Relaxed point defects in S2In2BiAs (P3m1)

Each is one defect in a periodic cell, named by the atoms that it adds and removes. Nearby atoms may have rearranged, and its site needn't be the most stable one. Unless it was free, the lattice is the bulk crystal's, which may come from another functional.

Bi in place of one In atom (As9Bi10In17S18, charge -2), relaxed in r2SCAN+rVV10:
54
Lattice="11.8031 0 0 5.9015 10.2218 0 0 0 12.5566" pbc="T T T"
S 5.878 3.403 0.002
S 11.796 6.821 0.002
S 7.858 6.899 0.036
S 13.786 10.193 0.026
S 9.804 10.219 0.067
In 3.886 2.301 1.125
In 7.887 2.28 1.053
In 11.8 2.347 1.148
In 5.893 5.705 1.101
In 9.82 5.682 1.113
In 13.817 5.715 1.128
In 11.799 9.077 1.131
In 7.793 9.158 1.218
In 15.793 9.152 1.217
In 7.878 2.253 3.836
In 3.976 2.278 3.927
In 13.566 5.46 3.902
In 5.864 5.69 3.906
In 9.85 5.666 3.901
In 11.806 9.08 3.915
In 15.828 9.084 4.034
In 7.728 9.159 4.036
Bi 11.912 2.84 4.067
S 5.969 3.398 5.014
S 7.848 6.813 5.035
S 15.662 6.763 4.995
S 7.863 0.014 5.052
S 11.77 6.865 5.109
S 9.84 10.217 5.058
S 9.514 3.521 5.21
S 2.505 3.53 5.456
S 5.859 9.945 5.471
Bi 1.983 1.063 8.006
Bi 5.901 1.114 8.033
Bi 9.84 1.099 7.973
Bi 11.796 4.516 8.031
Bi 13.793 7.897 7.998
Bi 9.809 7.892 8.056
Bi 4.02 4.512 8.219
Bi 7.795 4.534 8.208
Bi 5.909 7.772 8.154
As 11.811 2.217 9.53
As 11.816 9.039 9.541
As 3.93 2.159 9.635
As 7.891 2.168 9.608
As 9.861 5.639 9.633
As 13.742 5.666 9.601
As 7.858 9.046 9.614
As 15.73 9.07 9.556
As 5.916 5.619 9.898
S 11.791 0.041 12.52
S 9.805 3.449 12.466
S 1.998 3.453 12.48
S 15.767 6.919 12.55

Bi in place of one In atom (As9Bi10In17S18, charge -4), loosely relaxed in r2SCAN+rVV10:
54
Lattice="11.8031 0 0 5.9015 10.2218 0 0 0 12.5566" pbc="T T T"
S 5.89 3.287 0.133
S 11.794 6.791 0.104
S 9.806 10.207 0.09
S 13.797 10.213 0.109
In 11.786 2.102 0.832
In 5.884 5.629 1.107
In 3.833 2.25 1.234
In 7.946 2.261 1.241
In 9.815 5.568 1.169
In 13.758 5.565 1.186
In 7.803 8.955 1.204
In 15.803 8.967 1.214
In 11.797 9.099 1.162
Bi 11.82 1.938 3.643
In 5.914 5.864 3.909
In 11.816 9.182 3.94
In 3.838 2.443 4.036
In 8.002 2.44 4.043
In 9.775 5.675 3.986
In 13.843 5.669 3.997
In 7.623 9.637 3.962
In 16.028 9.615 3.973
S 7.885 7.031 4.934
S 15.741 7.029 4.943
S 5.92 3.562 5.037
S 11.812 6.882 5.014
S 3.96 0.112 5.091
S 7.887 0.099 5.089
S 2.235 3.681 5.459
S 9.604 3.687 5.465
S 5.938 9.688 5.914
Bi 9.843 1.118 7.872
Bi 13.798 7.905 7.919
Bi 1.978 1.046 7.963
Bi 5.893 1.154 7.984
Bi 11.793 4.557 7.964
Bi 9.799 7.9 7.979
Bi 3.998 4.523 8.242
Bi 7.743 4.578 8.221
Bi 5.9 7.684 8.225
As 11.801 2.242 9.448
As 11.817 9.052 9.455
As 15.697 9.106 9.499
As 3.931 2.145 9.621
As 7.902 2.165 9.555
As 9.856 5.666 9.589
As 13.714 5.715 9.58
As 7.875 9.034 9.587
As 5.869 5.513 10.02
S 5.898 9.985 12.333
S 2.025 3.4 12.421
S 9.755 3.391 12.41
S 3.877 6.708 12.538
S 7.886 6.695 12.514

Bi in place of one As atom (As8Bi10In18S18, charge -2), relaxed in r2SCAN+rVV10:
54
Lattice="11.8031 0 0 5.9015 10.2218 0 0 0 12.5566" pbc="T T T"
S 5.868 3.468 0.032
S 11.729 0.069 0.134
S 9.863 3.579 0.121
S 13.663 3.634 0.098
S 7.843 6.831 0.092
S 15.659 6.872 0.14
S 11.734 7.114 0.164
In 3.833 2.303 1.04
In 7.87 2.324 1.099
In 7.873 9.165 1.099
In 11.791 2.368 1.237
In 5.847 5.719 1.186
In 15.624 9.164 1.224
In 11.658 9.664 1.173
In 9.873 5.858 1.27
In 13.613 5.901 1.305
In 4.024 2.102 3.827
In 7.899 2.227 3.891
In 12.191 8.748 3.881
In 8.005 9.078 3.903
In 11.872 2.247 4.016
In 5.889 5.676 3.969
In 15.691 9.109 4.007
In 13.706 5.645 4.091
In 9.922 5.667 4.074
S 5.914 3.367 5.027
S 10.033 10.092 5.007
S 2.094 3.277 5.131
S 9.86 3.355 5.121
S 7.874 6.818 5.104
S 5.993 10.168 5.082
S 3.938 6.82 5.155
S 7.968 0.127 5.256
S 11.795 6.549 5.519
Bi 5.869 1.093 8.03
Bi 11.821 4.42 8.047
Bi 3.935 4.489 8.008
Bi 7.866 4.485 7.986
Bi 5.882 7.892 8.034
Bi 9.807 7.916 8.009
Bi 13.758 7.913 7.985
Bi 1.983 1.024 8.12
Bi 9.827 1.038 8.132
As 9.842 5.627 9.516
As 13.765 5.659 9.528
As 3.941 2.245 9.595
As 7.823 2.245 9.562
As 5.91 5.614 9.56
As 7.856 8.947 9.625
As 11.792 9.023 9.558
As 15.707 8.954 9.611
Bi 11.812 2.18 10.035
S 3.615 0.182 12.241
S 7.983 0.125 12.44

Bi in place of one S atom (As9Bi10In18S17, charge -1), loosely relaxed in r2SCAN+rVV10:
54
Lattice="11.8031 0 0 5.9015 10.2218 0 0 0 12.5566" pbc="T T T"
S 5.893 3.406 0.042
S 13.784 3.46 0.041
S 7.9 6.741 0.034
S 9.904 10.189 0.043
S 13.681 10.206 0.042
S 9.804 3.456 0.051
S 11.79 6.792 0.086
S 15.673 6.75 0.064
In 3.913 2.249 1.114
In 11.797 2.222 1.081
In 7.868 2.256 1.13
In 5.89 5.692 1.135
In 7.834 9.083 1.079
In 15.734 9.091 1.102
In 9.82 5.668 1.207
In 13.747 5.659 1.219
In 11.797 9.056 1.209
In 3.948 2.272 3.919
In 7.885 2.274 3.936
In 11.822 2.292 3.894
In 5.918 5.69 3.941
In 7.907 9.067 3.89
In 15.714 9.071 3.911
In 9.841 5.669 3.989
In 13.794 5.659 3.999
In 11.821 9.097 3.993
S 3.948 0.025 5.123
S 2 3.386 5.139
S 5.913 3.414 5.093
S 9.848 3.395 5.136
S 3.96 6.807 5.148
S 7.877 6.815 5.144
S 11.821 6.818 5.149
S 5.917 10.221 5.054
S 7.878 0.031 5.15
Bi 11.82 4.58 7.977
Bi 5.909 7.924 8.047
Bi 13.747 7.945 7.971
Bi 9.878 7.959 7.969
Bi 1.972 1.145 8.101
Bi 9.816 1.162 8.059
Bi 7.848 4.536 8.116
Bi 5.878 1.169 8.159
Bi 3.942 4.509 8.158
As 9.868 5.711 9.546
As 15.708 9.067 9.54
As 11.784 2.353 9.566
As 13.735 5.728 9.58
As 7.916 9.036 9.559
As 11.818 9.041 9.583
As 3.899 2.252 9.731
As 7.886 2.271 9.678
As 5.899 5.706 9.673
Bi 17.678 10.187 11.882

In in place of one Bi atom (As9Bi8In19S18, charge -2), relaxed in r2SCAN+rVV10:
54
Lattice="11.8031 0 0 5.9015 10.2218 0 0 0 12.5566" pbc="T T T"
S 5.856 3.389 0.01
S 9.729 10.198 0.049
S 13.679 3.301 0.093
S 7.831 6.849 0.129
S 17.586 10.139 0.131
S 9.854 3.359 0.153
In 11.78 9.094 1.049
In 7.808 2.199 1.102
In 13.761 5.643 1.057
In 5.81 5.671 1.116
In 3.906 2.244 1.163
In 9.814 5.674 1.169
In 15.444 8.912 1.189
In 11.761 2.121 1.326
In 7.762 9.124 1.305
In 13.866 5.794 3.849
In 11.946 9.136 3.847
In 7.927 2.25 3.904
In 5.907 5.727 3.924
In 3.984 2.288 3.964
In 9.892 5.733 3.955
In 16.199 9.285 3.959
In 11.908 2.16 4.174
In 7.772 9.239 4.161
S 11.881 6.876 5.05
S 13.904 10.219 5.014
S 4.096 0.015 5.076
S 5.974 3.437 5.069
S 9.868 3.442 5.08
S 2.078 3.56 5.064
S 7.893 6.837 5.102
S 3.98 6.884 5.058
S 0.738 0.456 5.952
Bi 3.875 4.544 7.903
Bi 5.861 1.061 7.971
Bi 7.819 4.487 8.011
Bi 11.734 4.484 8.006
Bi 5.813 7.888 8.015
Bi 9.756 7.901 8.015
Bi 9.726 1.103 8.055
Bi 13.686 7.907 8.063
In 1.787 1.049 8.405
As 3.87 2.267 9.376
As 5.823 5.604 9.523
As 13.728 5.587 9.534
As 7.754 2.241 9.579
As 11.621 2.294 9.603
As 9.784 5.633 9.552
As 7.786 8.929 9.569
As 15.669 9.038 9.588
As 11.701 9.055 9.575
S 7.732 0.04 12.367
S 3.899 6.661 12.375
S 11.76 6.782 12.532

In in place of one Bi atom (As9Bi8In19S18, charge -4), relaxed in r2SCAN+rVV10:
54
Lattice="11.8031 0 0 5.9015 10.2218 0 0 0 12.5566" pbc="T T T"
S 5.89 3.536 0.037
S 3.874 0.052 0.057
S 11.771 0.263 0.188
S 7.792 7.081 0.271
In 13.81 5.744 1.033
In 7.86 2.338 1.071
In 3.895 2.374 1.079
In 9.761 5.739 1.107
In 11.789 9.155 1.082
In 5.828 5.814 1.19
In 15.666 9.219 1.19
In 11.745 2.707 1.329
In 7.749 9.397 1.492
In 13.819 5.621 3.828
In 3.897 2.202 3.88
In 7.966 2.21 3.878
In 9.882 5.638 3.886
In 11.928 9.113 3.871
In 16.294 9.163 3.938
In 5.87 5.688 3.986
In 11.678 1.817 4.176
In 7.43 9.144 4.346
S 5.931 3.33 4.987
S 1.961 3.395 4.972
S 11.863 6.806 4.989
S 9.956 10.173 5.001
S 13.957 10.162 4.992
S 9.802 3.453 5.115
S 3.885 6.727 5.137
S 7.904 6.704 5.14
S 0.922 0.444 6.331
Bi 5.825 0.999 7.947
Bi 3.863 4.354 7.922
Bi 13.724 7.849 7.903
Bi 9.744 7.888 7.938
Bi 9.792 1.072 8.005
Bi 11.77 4.347 7.959
Bi 7.79 4.382 7.978
Bi 5.883 7.824 7.957
In 1.816 0.879 8.723
As 9.8 5.586 9.427
As 7.763 2.121 9.543
As 3.933 2.151 9.544
As 5.796 5.535 9.482
As 13.726 5.574 9.45
As 11.758 8.946 9.488
As 15.692 8.967 9.47
As 11.602 2.251 9.69
As 7.82 8.671 9.693
S 7.785 0.091 12.444
S 2.049 3.528 12.401
S 9.652 3.577 12.407
S 11.762 6.857 12.544
S 15.755 6.925 12.479

In in place of one Bi atom (As9Bi8In19S18, charge -3, atomic moments summing to 0.5 μB), loosely relaxed in r2SCAN+rVV10:
54
Lattice="11.8031 0 0 5.9015 10.2218 0 0 0 12.5566" pbc="T T T"
S 3.878 0.02 0.021
S 9.773 3.47 0.019
S 11.768 0.09 0.11
S 7.826 6.956 0.181
In 13.781 5.714 1.044
In 3.92 2.314 1.092
In 7.831 2.283 1.088
In 11.789 9.125 1.071
In 5.839 5.742 1.154
In 9.796 5.718 1.154
In 15.621 9.099 1.179
In 11.779 2.382 1.298
In 7.79 9.256 1.394
In 13.835 5.712 3.837
In 3.924 2.24 3.895
In 7.921 2.231 3.891
In 9.873 5.698 3.938
In 11.911 9.128 3.866
In 16.258 9.253 3.934
In 5.88 5.709 3.955
In 11.743 1.946 4.189
In 7.502 9.196 4.267
S 5.924 3.384 5.021
S 13.798 3.472 4.965
S 11.868 6.843 5.023
S 9.953 10.207 5.01
S 13.924 10.189 4.99
S 9.812 3.452 5.086
S 7.883 6.772 5.126
S 15.726 6.835 5.075
S 0.882 0.507 6.211
Bi 3.863 4.432 7.913
Bi 5.835 1.02 7.978
Bi 9.756 1.084 8.039
Bi 7.803 4.414 7.993
Bi 11.751 4.396 7.996
Bi 5.848 7.849 7.968
Bi 9.756 7.886 7.98
Bi 13.71 7.864 7.985
In 1.804 0.955 8.631
As 3.907 2.211 9.495
As 5.809 5.566 9.491
As 9.786 5.599 9.491
As 13.726 5.571 9.502
As 11.737 8.983 9.542
As 15.688 8.992 9.525
As 7.755 2.171 9.575
As 7.798 8.771 9.641
As 11.602 2.263 9.677
S 7.789 0.058 12.434
S 13.773 3.435 12.509
S 5.887 3.476 12.549
S 11.756 6.827 12.526
S 15.738 6.819 12.451

In in place of one As atom (As8Bi9In19S18, charge +2), relaxed in r2SCAN+rVV10:
54
Lattice="11.8031 0 0 5.9015 10.2218 0 0 0 12.5566" pbc="T T T"
S 13.664 3.334 0.078
In 3.951 2.214 1.099
In 7.874 2.237 1.073
In 5.874 5.636 1.095
In 9.833 5.641 1.091
In 13.733 5.692 1.12
In 7.855 9.046 1.058
In 11.795 9.041 1.086
In 15.715 9.058 1.072
In 11.758 2.204 1.368
In 3.933 2.267 3.906
In 7.889 2.274 3.889
In 5.901 5.658 3.895
In 9.841 5.65 3.901
In 13.765 5.651 3.931
In 11.809 9.047 3.892
In 7.877 9.069 3.862
In 15.758 9.059 3.885
In 11.801 2.243 4.129
S 7.878 6.807 5.037
S 9.843 10.208 5.028
S 13.786 10.217 5.038
S 2.003 3.408 5.141
S 5.914 3.39 5.057
S 9.804 3.423 5.144
S 3.936 6.799 5.066
S 11.798 6.782 5.102
S 5.922 10.142 5.115
Bi 9.787 1.067 7.983
Bi 7.796 4.642 8.047
Bi 3.868 4.565 8.112
Bi 9.788 8.148 8.078
Bi 13.698 8.08 8.071
Bi 5.812 1.196 8.175
Bi 5.898 7.93 8.194
Bi 1.881 1.049 8.302
Bi 11.683 4.654 8.267
As 8.007 2.356 9.58
As 13.751 5.819 9.643
As 9.728 5.875 9.595
As 5.843 5.646 9.71
As 11.788 9.166 9.717
As 15.731 9.192 9.671
As 3.862 2.375 9.777
As 7.862 9.048 9.817
In 12.076 2.617 10.364
S 11.785 0.06 12.546
S 9.935 3.322 12.539
S 5.895 3.365 12.519
S 7.852 6.753 12.523
S 11.781 6.771 12.503
S 15.708 6.775 12.517
S 9.828 10.183 12.516
S 13.755 10.191 12.514

In in place of one As atom (As8Bi9In19S18, charge -2), relaxed in r2SCAN+rVV10:
54
Lattice="11.8031 0 0 5.9015 10.2218 0 0 0 12.5566" pbc="T T T"
S 7.776 0.022 0.086
S 1.946 3.345 0.066
S 15.694 6.875 0.061
S 17.625 10.167 0.068
In 9.888 5.546 0.996
In 7.881 9.036 1.031
In 3.979 2.165 1.116
In 5.853 5.625 1.099
In 13.703 5.693 1.091
In 11.594 9.019 1.113
In 11.794 2.194 1.233
In 7.972 2.386 1.169
In 15.584 9.143 1.254
In 9.897 5.59 3.804
In 7.99 9.073 3.822
In 3.988 2.193 3.912
In 5.909 5.636 3.885
In 13.736 5.669 3.895
In 12.159 9.243 3.889
In 7.656 1.883 3.999
In 11.752 2.213 4.01
In 15.587 9.081 4.079
S 7.93 6.779 4.933
S 1.978 3.366 5.024
S 9.755 3.355 5.032
S 11.783 6.784 5.023
S 5.981 10.127 5.044
S 9.904 10.169 5.042
S 5.849 3.441 5.123
S 3.935 6.732 5.086
S 8.3 0.064 5.837
Bi 9.942 1.175 7.75
Bi 11.74 4.734 7.803
Bi 7.8 4.641 7.974
Bi 5.831 1.184 8.141
Bi 13.761 7.946 8.093
Bi 9.762 8.141 8.09
Bi 3.877 4.471 8.155
Bi 5.921 7.915 8.158
Bi 1.791 1.146 8.591
As 8.035 2.305 9.414
As 9.829 5.76 9.45
As 15.751 9.273 9.52
As 13.691 5.652 9.642
As 11.823 9.12 9.648
As 5.859 5.623 9.676
As 3.972 2.302 9.85
As 7.851 8.96 9.841
In 11.951 3.075 10.237
S 3.801 0.02 12.335
S 10.086 3.306 12.288
S 11.8 6.738 12.393
S 5.865 3.369 12.548
S 7.857 6.711 12.541

In in place of one As atom (As8Bi9In19S18, charge +1, atomic moments summing to 0.7 μB), relaxed in r2SCAN+rVV10:
54
Lattice="11.8031 0 0 5.9015 10.2218 0 0 0 12.5566" pbc="T T T"
S 11.779 0.036 0.015
S 13.699 3.356 0.078
In 3.951 2.231 1.115
In 7.868 2.238 1.102
In 5.871 5.642 1.095
In 9.824 5.643 1.091
In 13.749 5.689 1.127
In 7.858 9.053 1.068
In 11.786 9.058 1.094
In 15.709 9.063 1.099
In 11.776 2.22 1.319
In 3.948 2.26 3.922
In 7.877 2.257 3.916
In 5.901 5.659 3.902
In 9.841 5.66 3.896
In 13.775 5.662 3.937
In 7.89 9.071 3.874
In 11.816 9.073 3.9
In 15.745 9.059 3.911
In 11.809 2.252 4.09
S 7.877 6.808 5.041
S 2.004 3.408 5.136
S 5.916 3.4 5.084
S 9.812 3.425 5.129
S 3.946 6.798 5.091
S 11.799 6.802 5.08
S 5.925 10.155 5.106
S 9.845 10.21 5.06
S 13.791 10.212 5.094
Bi 9.847 1.125 7.838
Bi 3.865 4.548 8.145
Bi 7.792 4.648 8.085
Bi 11.672 4.671 8.143
Bi 13.7 8.033 8.109
Bi 9.786 8.102 8.138
Bi 5.827 1.173 8.183
Bi 5.902 7.911 8.185
Bi 1.869 1.043 8.259
As 8.045 2.315 9.525
As 9.754 5.815 9.628
As 15.74 9.256 9.573
As 5.83 5.649 9.736
As 13.72 5.758 9.656
As 11.792 9.149 9.734
As 3.848 2.33 9.762
As 7.834 9.059 9.8
In 11.972 2.628 10.303
S 5.903 3.366 12.53
S 7.847 6.765 12.529
S 11.784 6.777 12.53
S 15.711 6.794 12.522
S 9.823 10.198 12.519
S 13.754 10.196 12.527
S 9.904 3.333 12.554

In in place of one S atom (As9Bi9In19S17, charge +1), loosely relaxed in r2SCAN+rVV10:
54
Lattice="11.8031 0 0 5.9015 10.2218 0 0 0 12.5566" pbc="T T T"
S 6.093 3.491 0.021
S 11.842 6.826 0.025
S 4.04 0.088 0.053
S 10.077 3.191 0.057
S 3.864 6.677 0.088
S 7.763 7.162 0.101
S 13.744 10.197 0.051
In 9.781 5.657 0.902
In 15.8 9.026 1
In 12.163 1.947 1.084
In 8.01 2.246 1.146
In 4.106 2.376 1.142
In 13.706 5.596 1.221
In 5.95 5.765 1.163
In 11.809 9.067 1.201
In 7.793 9.546 1.208
In 9.863 5.673 3.775
In 15.841 9.138 3.842
In 7.944 2.304 3.95
In 11.898 2.339 3.891
In 4.034 2.328 3.982
In 5.976 5.693 3.957
In 13.783 5.657 4.006
In 7.927 9.147 3.982
In 11.846 9.079 3.992
S 11.825 0.045 5.134
S 9.904 3.469 5.078
S 7.963 6.841 5.063
S 11.785 6.793 5.113
S 3.976 6.879 5.051
S 13.868 10.217 5.08
S 4.015 0.048 5.172
S 2.065 3.417 5.215
S 6.005 3.448 5.185
Bi 9.724 1.239 7.905
Bi 5.864 7.877 7.878
Bi 1.935 1.221 7.98
Bi 5.815 1.07 8.069
Bi 3.813 4.616 8.12
Bi 13.51 7.815 8.085
Bi 7.773 4.564 8.345
Bi 9.752 7.764 8.51
Bi 11.598 4.559 8.55
As 15.623 9.085 9.267
As 3.878 2.291 9.599
As 7.642 9.212 9.551
As 11.729 2.012 9.66
As 7.8 2.148 9.65
As 5.728 5.812 9.701
As 13.711 5.68 9.829
As 11.746 9.108 9.772
As 9.62 5.574 10.163
In 17.452 9.836 11.358
S 2.127 3.433 12.539

In in place of one S atom (As9Bi9In19S17, charge +3), loosely relaxed in r2SCAN+rVV10:
54
Lattice="11.8031 0 0 5.9015 10.2218 0 0 0 12.5566" pbc="T T T"
S 7.818 0.022 0.017
S 9.781 3.43 0.041
S 13.756 3.411 0.015
S 3.931 6.77 0.015
S 7.854 6.81 0.049
S 9.814 10.216 0.028
In 15.752 9.099 0.949
In 3.937 2.286 1.118
In 11.769 2.266 1.086
In 13.732 5.679 1.137
In 11.77 9.057 1.135
In 7.826 2.289 1.171
In 5.901 5.658 1.176
In 9.819 5.689 1.184
In 7.857 9.081 1.163
In 15.696 9.122 3.786
In 11.721 2.168 3.903
In 3.932 2.286 3.915
In 13.747 5.688 3.948
In 11.797 9.065 3.945
In 7.846 2.284 3.968
In 5.895 5.696 3.976
In 9.827 5.682 3.994
In 7.842 9.071 3.993
S 13.718 3.368 5.05
S 3.945 0.028 5.112
S 5.88 3.423 5.147
S 9.824 3.385 5.147
S 15.738 6.913 5.085
S 13.807 10.213 5.094
S 7.849 6.8 5.214
S 11.804 6.82 5.168
In 0.208 0.037 6.118
Bi 8.01 4.63 7.706
Bi 5.891 1.119 7.886
Bi 3.91 4.565 7.87
Bi 11.882 4.478 8.072
Bi 13.778 7.949 8.128
Bi 9.849 8.054 8.091
Bi 9.925 1.048 8.32
Bi 5.908 8.021 8.358
Bi 1.885 1.096 8.484
As 7.784 2.456 9.341
As 6.008 5.464 9.377
As 4.042 2.361 9.506
As 9.852 5.681 9.462
As 13.841 5.631 9.605
As 11.822 9.187 9.612
As 15.663 9.013 9.844
As 11.724 2.387 9.866
As 7.958 8.967 9.87
S 0.041 -0.001 12.507
S 5.9 3.419 12.544
S 11.768 6.798 12.548

In in place of one S atom (As9Bi9In19S17, charge -1), relaxed in r2SCAN+rVV10:
54
Lattice="11.8031 0 0 5.9015 10.2218 0 0 0 12.5566" pbc="T T T"
S 7.702 0.117 0.028
S 4.118 0.109 0.068
S 9.871 3.417 0.072
S 13.768 3.422 0.051
S 5.924 3.562 0.068
S 11.8 6.853 0.105
S 7.889 6.982 0.142
S 15.671 6.925 0.153
In 11.822 1.852 1.03
In 15.785 9.446 0.985
In 7.823 9.489 1.016
In 9.802 5.684 1.141
In 3.966 2.381 1.153
In 7.871 2.363 1.161
In 13.758 5.659 1.176
In 5.896 5.853 1.161
In 11.826 9.098 1.274
In 7.889 9.163 3.847
In 15.736 9.155 3.83
In 11.816 2.341 3.872
In 5.926 5.75 3.949
In 9.868 5.676 3.937
In 3.958 2.333 3.974
In 7.889 2.326 3.985
In 13.797 5.667 3.96
In 11.837 9.116 4.062
S 11.813 0.022 5.089
S 5.924 3.491 5.15
S 7.917 6.885 5.08
S 15.745 6.881 5.084
S 3.952 0.056 5.169
S 7.904 0.059 5.196
S 2.01 3.442 5.182
S 9.833 3.456 5.184
S 11.837 6.803 5.171
Bi 5.884 7.808 7.903
Bi 9.941 7.794 7.941
Bi 1.933 1.108 8.048
Bi 5.87 1.116 8.026
Bi 13.681 7.75 8.015
Bi 9.814 1.085 8.068
Bi 7.826 4.509 8.137
Bi 3.875 4.49 8.173
Bi 11.75 4.352 8.455
As 7.902 8.95 9.399
As 11.799 9.036 9.526
As 15.715 8.95 9.462
As 7.84 2.199 9.626
As 3.912 2.167 9.651
As 5.854 5.687 9.665
As 9.745 5.691 9.727
As 11.784 1.915 9.833
As 13.743 5.629 9.781
In 5.927 9.721 11.439

In in place of one S atom (As9Bi9In19S17, charge -3), relaxed in r2SCAN+rVV10:
54
Lattice="11.8031 0 0 5.9015 10.2218 0 0 0 12.5566" pbc="T T T"
S 7.779 0.02 0.073
S 5.902 3.432 0.138
S 9.798 3.463 0.102
S 13.795 3.453 0.053
S 7.891 6.771 0.093
S 15.678 6.77 0.101
S 9.916 10.19 0.089
S 11.794 6.795 0.186
In 11.785 1.934 0.926
In 7.589 9.243 0.967
In 15.971 9.248 1.008
In 3.897 2.242 1.133
In 7.889 2.26 1.186
In 13.781 5.629 1.245
In 5.884 5.745 1.186
In 9.786 5.662 1.248
In 11.818 9.09 1.255
In 11.816 2.284 3.802
In 7.901 9.07 3.83
In 3.944 2.267 3.941
In 15.662 9.059 3.882
In 7.898 2.259 3.995
In 9.827 5.648 4.023
In 13.819 5.633 4.024
In 5.912 5.729 3.994
In 11.826 9.129 4.042
S 11.801 0.002 5.052
S 5.912 3.429 5.108
S 11.826 6.81 5.141
S 3.954 0.044 5.174
S 2.003 3.365 5.173
S 9.85 3.388 5.192
S 3.949 6.778 5.24
S 7.883 6.807 5.206
S 7.84 0.056 5.266
Bi 11.855 4.573 7.949
Bi 13.72 7.931 7.934
Bi 9.905 7.996 7.905
Bi 5.891 7.932 8.048
Bi 1.964 1.143 8.125
Bi 9.825 1.14 8.069
Bi 5.866 1.192 8.15
Bi 7.861 4.552 8.054
Bi 3.945 4.495 8.168
As 9.884 5.738 9.477
As 7.888 2.304 9.646
As 11.771 2.34 9.607
As 13.74 5.736 9.578
As 7.904 9.022 9.578
As 11.819 9.054 9.563
As 15.717 9.064 9.594
As 5.924 5.694 9.657
As 3.893 2.243 9.76
In 5.884 10.162 11.442

As in place of one In atom (As10Bi9In17S18, charge -2), loosely relaxed in r2SCAN+rVV10:
54
Lattice="11.8031 0 0 5.9015 10.2218 0 0 0 12.5566" pbc="T T T"
S 5.82 3.342 0.033
S 15.632 6.676 0.044
S 13.739 10.22 0.008
S 1.917 3.293 0.058
S 7.915 6.669 0.078
S 11.779 6.713 0.136
In 11.714 1.985 1.005
In 7.866 9.029 0.972
In 15.704 9.005 1.032
In 5.855 5.614 1.149
In 11.802 9.048 1.123
In 7.822 2.277 1.221
In 3.885 2.231 1.26
In 9.846 5.528 1.302
In 13.717 5.528 1.279
As 11.229 2.091 3.569
In 7.928 9.196 3.747
In 15.778 9.013 3.815
In 11.87 9.106 3.906
In 8.375 2.259 3.974
In 5.94 5.626 3.954
In 3.961 2.361 4.07
In 13.805 5.509 4.093
In 9.82 5.614 4.14
S 11.801 0.19 4.743
S 6.065 3.361 5.043
S 7.816 7.002 5.006
S 9.878 10.204 5.044
S 13.877 10.182 5.047
S 3.994 6.818 5.094
S 11.85 6.856 5.096
S 2.184 3.438 5.41
S 9.543 3.725 5.703
Bi 1.961 1.106 8.038
Bi 5.897 1.162 7.996
Bi 9.864 1.154 7.956
Bi 11.807 4.625 7.992
Bi 7.757 4.727 8.108
Bi 9.802 7.99 8.124
Bi 13.759 7.976 8.107
Bi 3.972 4.642 8.155
Bi 5.873 7.958 8.28
As 7.891 2.334 9.472
As 11.796 2.339 9.507
As 3.931 2.28 9.561
As 9.848 5.688 9.621
As 11.788 9.153 9.616
As 13.739 5.707 9.658
As 7.879 9.14 9.724
As 15.655 9.209 9.663
As 5.854 5.721 9.88
S 5.868 9.989 12.31
S 9.797 3.365 12.547
S 3.967 0.003 12.554

As in place of one In atom (As10Bi9In17S18, charge -4), loosely relaxed in r2SCAN+rVV10:
54
Lattice="11.8031 0 0 5.9015 10.2218 0 0 0 12.5566" pbc="T T T"
S 3.866 6.698 0.01
S 5.897 3.285 0.138
S 11.797 6.779 0.094
S 9.809 10.214 0.067
S 13.792 10.217 0.087
In 11.807 2.021 1.001
In 5.89 5.626 1.121
In 11.795 9.094 1.136
In 3.854 2.241 1.249
In 9.833 5.568 1.197
In 13.743 5.567 1.225
In 7.826 8.945 1.199
In 15.782 8.969 1.215
In 7.935 2.245 1.261
As 11.852 1.657 3.529
In 5.91 5.875 3.925
In 11.822 9.219 3.916
In 7.588 9.653 3.944
In 16.08 9.67 3.948
In 3.817 2.473 4.047
In 9.782 5.695 4.005
In 13.836 5.68 4.032
In 7.998 2.483 4.056
S 7.881 7.05 4.935
S 15.741 7.048 4.941
S 11.809 6.931 5.016
S 3.935 0.128 5.057
S 7.921 0.129 5.055
S 5.912 3.573 5.051
S 2.159 3.653 5.432
S 9.688 3.661 5.406
S 5.932 9.691 5.914
Bi 9.844 1.138 7.819
Bi 1.975 1.053 7.926
Bi 11.786 4.587 7.924
Bi 13.784 7.935 7.914
Bi 5.883 1.151 8.007
Bi 9.791 7.902 8.012
Bi 3.993 4.531 8.202
Bi 7.745 4.583 8.212
Bi 5.897 7.692 8.213
As 11.798 2.266 9.394
As 7.914 2.17 9.542
As 13.717 5.724 9.549
As 11.812 9.052 9.484
As 15.696 9.138 9.47
As 3.906 2.172 9.609
As 9.858 5.649 9.596
As 7.855 9.061 9.584
As 5.857 5.518 9.999
S 5.898 9.978 12.363
S 9.834 3.336 12.527
S 1.969 3.362 12.521
S 7.902 6.677 12.524

As in place of one S atom (As10Bi9In18S17, charge -3), relaxed in r2SCAN+rVV10:
54
Lattice="11.8031 0 0 5.9015 10.2218 0 0 0 12.5566" pbc="T T T"
S 13.707 3.448 0.034
S 7.838 6.909 0.009
S 11.823 7.006 0.028
S 15.671 7.049 0.036
S 3.906 0.01 0.103
S 11.734 0.058 0.237
S 7.836 0.286 0.186
In 5.813 5.722 1.015
In 9.851 5.735 1.021
In 3.928 2.356 1.082
In 13.769 5.764 1.066
In 7.755 2.835 1.207
In 11.854 9.253 1.241
In 11.728 2.388 1.279
In 7.84 9.115 1.282
In 15.584 9.259 1.384
In 5.993 5.515 3.81
In 9.873 5.627 3.809
In 8.286 1.921 3.932
In 4.067 2.277 3.893
In 13.849 5.662 3.862
In 11.892 9.07 4.041
In 11.779 2.249 4.08
In 7.788 9.118 4.07
In 15.716 9.099 4.182
S 6.093 3.283 5.002
S 2.091 3.426 5.04
S 7.914 6.727 4.991
S 11.849 6.738 5.027
S 3.979 0.016 5.085
S 4.035 6.642 5.076
S 9.942 3.593 5.237
As 11.799 0.026 5.476
S 13.698 9.911 5.559
Bi 5.909 7.817 7.918
Bi 9.857 7.832 7.923
Bi 1.97 1.105 7.975
Bi 5.874 1.104 8.018
Bi 9.785 1.107 7.99
Bi 13.783 7.724 8.023
Bi 7.803 4.45 8.134
Bi 3.887 4.435 8.214
Bi 11.819 4.446 8.186
As 7.879 9.003 9.433
As 15.754 9.002 9.45
As 11.811 8.988 9.473
As 11.791 2.09 9.606
As 9.792 5.658 9.604
As 3.924 2.103 9.676
As 7.829 2.145 9.65
As 5.859 5.671 9.658
As 13.747 5.573 9.796
S 5.624 3.572 12.258
S 9.966 3.505 12.426
